Relaxed structures: Fm-3m ScS(100) on Cmce CoGe2(110)

5 cells of ScS(100) on 2 of CoGe2(110), with [031] along [1-12]; the film is strained by +4.1% and −4.0% in the plane and +0.2% along its normal. The learned potential PET-MAD placed the film on the substrate, for up to three pairs of terminations. DFT then relaxed up to 6 Å on each side of the interface, with the rest of the substrate held and the rest of the film rigid, and the same atoms of each slab alone.

The interface (20 Co, 40 Ge, 25 S and 25 Sc atoms), relaxed in r2SCAN+rVV10:
110
Lattice="5.5841 6.0557 0 -5.5841 6.0557 0 0 0 38.4" pbc="T T F"
Ge -4.132 6.308 6.979
Ge 1.453 6.308 6.979
Ge -1.664 6.633 7.566
Ge 3.92 6.633 7.566
Co 0.047 2.073 7.971
Co 0.047 8.129 7.971
Ge 1.422 3.969 8.3
Ge 1.422 10.024 8.3
Ge -1.389 3.941 8.387
Ge -1.389 9.996 8.387
Co 0.003 5.832 9.07
Co 0.003 11.888 9.07
Ge -3.671 7.384 9.254
Ge 1.913 7.384 9.254
Ge -0.875 1.804 10.123
Ge -0.875 7.86 10.123
Co -2.786 3.313 10.333
Co 2.799 3.313 10.333
Ge -4.189 5.179 10.883
Ge -1.397 5.201 10.898
Ge 1.395 5.179 10.883
Ge 4.187 5.201 10.898
Co -2.782 7.111 11.491
Co 2.802 7.111 11.491
Ge 0.888 2.597 11.7
Ge 0.889 8.653 11.7
Ge -1.907 3.075 12.59
Ge -1.907 9.131 12.59
Co 0 4.601 12.795
Co 0 10.657 12.795
Ge -4.188 6.507 13.368
Ge -1.396 6.515 13.384
Ge 1.396 6.507 13.368
Ge 4.188 6.515 13.384
Co -0.012 2.373 13.982
Co 0.018 8.427 13.962
Ge 1.902 3.905 14.141
Ge 1.926 9.949 14.18
Ge -0.87 10.419 15.077
Ge -0.84 4.374 15.152
Co -2.753 5.862 15.258
Co 2.774 5.914 15.339
Ge -1.421 1.738 15.837
Ge 1.386 1.694 15.801
Ge -1.409 7.762 15.797
Ge 1.371 7.797 15.853
Co 2.804 3.643 16.352
Co -2.809 3.688 16.526
Ge -4.708 5.221 16.599
Ge 0.925 5.183 16.805
Co -0.056 0.973 17.682
Ge 3.57 5.631 17.716
Ge -2.004 5.69 17.681
Co -0.123 7.114 17.74
Ge 1.404 2.855 18.144
Ge -1.416 9.057 18.139
Ge -1.461 2.743 18.274
Ge 1.431 8.809 18.331
Co -3.964 5.049 18.786
Co -0.17 4.711 18.859
Sc 1.538 6.289 19.843
Sc -0.715 10.927 20.139
Sc -1.828 7.27 20.166
Sc 0.367 2.467 20.547
Sc -2.87 3.551 20.696
S -4.031 6.024 20.792
S 2.695 3.638 21.025
S -0.624 4.953 20.989
S 3.768 7.159 21.052
S 0.367 8.423 21.094
Sc -4.022 5.994 23.425
S 0.447 2.371 23.473
S -2.901 3.593 23.484
Sc 2.675 3.605 23.507
Sc -0.661 4.81 23.49
S -1.808 7.219 23.549
Sc 3.789 7.217 23.544
S -0.664 10.86 23.548
S 1.562 6.013 23.583
Sc 0.44 8.419 23.566
Sc 0.445 2.381 26.155
Sc -2.905 3.592 26.155
S 2.679 3.592 26.155
S -0.672 4.803 26.155
S -4.022 6.014 26.155
Sc 1.562 6.014 26.155
Sc -1.789 7.225 26.155
S 3.796 7.225 26.155
S 0.445 8.437 26.155
Sc -0.672 10.859 26.155
S 0.443 2.374 28.698
S -2.908 3.585 28.698
S 1.56 6.007 28.698
S -1.791 7.218 28.698
S -0.674 10.852 28.698
Sc 2.677 3.586 28.784
Sc -0.673 4.797 28.784
Sc -4.024 6.008 28.784
Sc 3.794 7.22 28.784
Sc 0.444 8.431 28.784
Sc 0.442 2.374 31.159
Sc -2.908 3.585 31.159
Sc 1.559 6.007 31.159
Sc -1.791 7.218 31.159
Sc -0.674 10.852 31.159
S 2.676 3.585 31.467
S -0.675 4.796 31.467
S -4.025 6.007 31.467
S 3.793 7.218 31.467
S 0.442 8.429 31.467

The strained slab of Fm-3m ScS(100) alone (25 S and 25 Sc atoms), relaxed in r2SCAN+rVV10:
50
Lattice="5.5841 6.0557 0 -5.5841 6.0557 0 0 0 24" pbc="T T F"
S 2.687 3.621 6.646
S -0.663 4.832 6.646
S -4.013 6.043 6.646
S 3.804 7.254 6.646
S 0.454 8.465 6.646
Sc 0.454 2.41 6.977
Sc -2.897 3.621 6.977
Sc 1.571 6.043 6.977
Sc -1.78 7.254 6.977
Sc -0.663 10.888 6.977
Sc 2.688 3.623 9.321
Sc -0.663 4.834 9.321
Sc -4.013 6.045 9.321
Sc 3.805 7.256 9.321
Sc 0.454 8.467 9.321
S 0.454 2.412 9.447
S -2.896 3.623 9.447
S 1.571 6.045 9.447
S -1.779 7.256 9.447
S -0.662 10.89 9.447
Sc 0.454 2.415 12.003
Sc -2.896 3.626 12.003
S 2.688 3.626 12.003
S -0.662 4.838 12.003
S -4.013 6.049 12.003
Sc 1.571 6.049 12.003
Sc -1.779 7.26 12.003
S 3.805 7.26 12.003
S 0.454 8.471 12.003
Sc -0.663 10.893 12.003
S 0.452 2.408 14.546
S -2.898 3.619 14.546
S 1.569 6.042 14.546
S -1.782 7.253 14.546
S -0.665 10.886 14.546
Sc 2.687 3.62 14.632
Sc -0.664 4.832 14.632
Sc -4.014 6.043 14.632
Sc 3.804 7.254 14.632
Sc 0.453 8.465 14.632
Sc 0.452 2.408 17.007
Sc -2.899 3.619 17.007
Sc 1.569 6.042 17.007
Sc -1.782 7.253 17.007
Sc -0.665 10.886 17.007
S 2.685 3.619 17.315
S -0.665 4.83 17.315
S -4.016 6.041 17.315
S 3.802 7.252 17.315
S 0.451 8.463 17.315

The interface (20 Co, 40 Ge, 25 S and 25 Sc atoms), relaxed in r2SCAN+rVV10:
110
Lattice="5.5841 6.0557 0 -5.5841 6.0557 0 0 0 38.4" pbc="T T F"
Ge -1.173 5.476 7.083
Ge 4.411 5.476 7.083
Co -2.791 7.043 7.526
Co 2.793 7.043 7.526
Ge -1.325 2.8 7.799
Ge -1.325 8.856 7.799
Ge 1.322 2.795 7.884
Ge 1.322 8.851 7.884
Ge -4.709 6.071 8.435
Ge 0.876 6.071 8.435
Co -2.836 4.623 8.513
Co 2.749 4.623 8.513
Ge -1.898 6.611 9.586
Ge 3.687 6.611 9.586
Co -0.009 2.017 9.816
Co -0.009 8.072 9.816
Ge -1.415 3.928 10.313
Ge 1.381 3.929 10.338
Ge -1.416 9.983 10.313
Ge 1.381 9.984 10.338
Co -0.004 5.817 10.894
Co -0.005 11.872 10.894
Ge -3.695 7.358 11.121
Ge 1.889 7.358 11.121
Ge -0.89 1.794 12.046
Ge -0.89 7.849 12.046
Co -2.792 3.315 12.224
Co 2.792 3.315 12.224
Ge -4.188 5.22 12.796
Ge -1.396 5.229 12.813
Ge 1.396 5.22 12.796
Ge 4.188 5.229 12.813
Co 2.797 7.139 13.393
Co -2.789 7.151 13.402
Ge 0.887 2.575 13.608
Ge 0.898 8.664 13.584
Ge -1.901 3.062 14.528
Ge -1.888 9.137 14.507
Co -0.001 4.577 14.704
Co 0.014 10.649 14.739
Ge 1.403 6.497 15.24
Ge -4.147 6.489 15.284
Ge -1.364 6.494 15.273
Ge 4.211 6.513 15.282
Co 0.015 2.362 15.942
Co 0.026 8.412 15.869
Ge 1.894 3.913 15.997
Ge 1.92 9.9 16.117
Ge -0.944 4.206 17.136
Co -2.679 5.754 17.14
Co 2.795 5.883 17.137
Ge -0.849 10.49 17.066
Ge 1.388 7.697 17.708
Ge -1.324 1.609 17.784
Ge 1.481 1.695 17.77
Ge -1.318 7.602 17.783
Co 2.933 3.47 18.127
Co -2.914 3.473 18.513
Ge 1.178 4.953 18.455
Ge -4.512 5.286 18.479
Sc -1.265 5.418 19.714
Sc -0.143 8.988 19.904
Sc 3.176 7.559 20.246
Sc 2.127 3.864 20.744
S -3.312 3.941 20.778
S 4.323 5.187 20.91
Sc -4.613 6.449 20.896
S -0.157 2.724 20.957
S 0.915 6.499 20.984
S -2.266 7.579 20.958
Sc -3.409 3.932 23.401
Sc -0.089 2.713 23.478
S 2.148 3.94 23.464
S -1.196 5.145 23.512
Sc 4.406 5.143 23.461
S -4.529 6.347 23.488
Sc 1.023 6.368 23.477
Sc -2.301 7.566 23.488
S 3.266 7.557 23.462
S -0.068 8.808 23.486
S -0.078 2.729 26.101
S -3.428 3.94 26.101
Sc 2.156 3.94 26.101
Sc -1.194 5.151 26.101
S 4.39 5.151 26.101
Sc -4.545 6.362 26.101
S 1.039 6.362 26.101
S -2.311 7.573 26.101
Sc 3.273 7.573 26.101
Sc -0.078 8.784 26.101
S 2.154 3.933 28.644
S -1.197 5.144 28.644
S -4.547 6.355 28.644
S 3.271 7.566 28.644
S -0.08 8.777 28.644
Sc -0.079 2.723 28.73
Sc -3.429 3.934 28.73
Sc 4.388 5.145 28.73
Sc 1.038 6.356 28.73
Sc -2.313 7.567 28.73
Sc 2.153 3.933 31.105
Sc -1.197 5.144 31.105
Sc -4.548 6.355 31.105
Sc 3.27 7.566 31.105
Sc -0.08 8.777 31.105
S -0.081 2.721 31.413
S -3.431 3.932 31.413
S 4.387 5.144 31.413
S 1.036 6.355 31.413
S -2.314 7.566 31.413

The interface (20 Co, 40 Ge, 25 S and 25 Sc atoms), relaxed in r2SCAN+rVV10:
110
Lattice="5.5841 6.0557 0 -5.5841 6.0557 0 0 0 38.4" pbc="T T F"
Co -2.853 7.062 6.927
Co 2.732 7.062 6.927
Ge -1.416 2.848 7.283
Ge 1.271 2.824 7.272
Ge -1.416 8.903 7.283
Ge 1.271 8.88 7.272
Co -2.894 4.626 7.943
Co 2.69 4.626 7.943
Ge -4.589 6.24 8.152
Ge 0.996 6.24 8.152
Ge -1.848 6.589 8.908
Ge 3.736 6.589 8.908
Co -0.022 2.037 9.262
Co -0.022 8.093 9.262
Ge -1.433 3.961 9.738
Ge -1.433 10.016 9.738
Ge 1.377 3.914 9.779
Ge 1.377 9.97 9.779
Co -0.008 5.816 10.339
Co -0.008 11.872 10.339
Ge -3.644 7.367 10.56
Ge 1.94 7.367 10.56
Ge -0.888 1.792 11.477
Ge -0.888 7.848 11.477
Co -2.79 3.334 11.659
Co 2.794 3.334 11.659
Ge -4.188 5.22 12.232
Ge -1.396 5.229 12.249
Ge 1.396 5.22 12.232
Ge 4.188 5.229 12.249
Co -2.792 7.134 12.822
Co 2.792 7.134 12.822
Ge 0.885 2.605 13.026
Ge 0.886 8.66 13.026
Ge -1.918 3.077 13.932
Ge -1.907 9.117 13.925
Co 0.011 4.585 14.147
Co -0.008 10.638 14.145
Ge -4.198 6.506 14.703
Ge -1.39 6.531 14.716
Ge 1.401 6.513 14.735
Ge 4.174 6.523 14.706
Co 0 2.34 15.346
Co 0.035 8.408 15.378
Ge 1.894 3.869 15.502
Ge 1.92 9.909 15.548
Ge -0.899 10.385 16.336
Ge -0.867 4.347 16.388
Co -2.81 5.836 16.535
Co 2.8 5.87 16.603
Ge -1.375 1.741 17.22
Ge -1.444 7.828 17.218
Ge 1.331 1.682 17.322
Ge 1.36 7.809 17.389
Co 2.713 3.573 17.721
Co -2.712 3.575 17.798
Ge 1.02 5.221 18.095
Ge -4.43 5.18 18.23
Ge 4.142 5.408 18.518
Ge -1.546 5.575 18.518
Sc 3.579 8.052 20.026
Sc 1.568 3.239 20.058
Sc 0.182 6.633 20.394
Sc -3.092 5.409 20.771
Sc -0.82 10.517 20.912
S -1.971 8.023 21.025
S 1.374 9.075 21.032
S 0.279 0.838 21.053
S -0.752 4.154 21.089
S 2.459 5.649 21.082
S -3.076 5.555 23.538
Sc 0.287 0.75 23.564
S 1.401 3.155 23.628
Sc -0.852 4.314 23.611
Sc 2.508 5.579 23.61
S 0.249 6.766 23.575
Sc -1.971 7.999 23.578
S 3.617 7.981 23.631
Sc 1.382 9.183 23.588
S -0.841 10.426 23.574
S 0.268 0.715 26.219
Sc 1.385 3.137 26.219
S -0.849 4.349 26.219
Sc -3.083 5.56 26.219
S 2.501 5.56 26.219
Sc 0.268 6.771 26.219
S -1.966 7.982 26.219
Sc 3.618 7.982 26.219
S 1.384 9.193 26.219
Sc -0.849 10.404 26.219
Sc 0.269 0.709 28.848
S 1.387 3.131 28.762
Sc -0.848 4.343 28.848
S -3.081 5.553 28.762
Sc 2.503 5.554 28.848
S 0.27 6.764 28.762
Sc -1.965 7.976 28.848
S 3.62 7.975 28.762
Sc 1.386 9.187 28.848
S -0.847 10.397 28.762
Sc 1.387 3.13 31.223
Sc -3.08 5.553 31.223
Sc 0.27 6.764 31.223
Sc 3.621 7.975 31.223
Sc -0.847 10.397 31.223
S 0.271 0.708 31.531
S -0.846 4.341 31.531
S 2.504 5.552 31.531
S -1.963 7.975 31.531
S 1.387 9.186 31.531
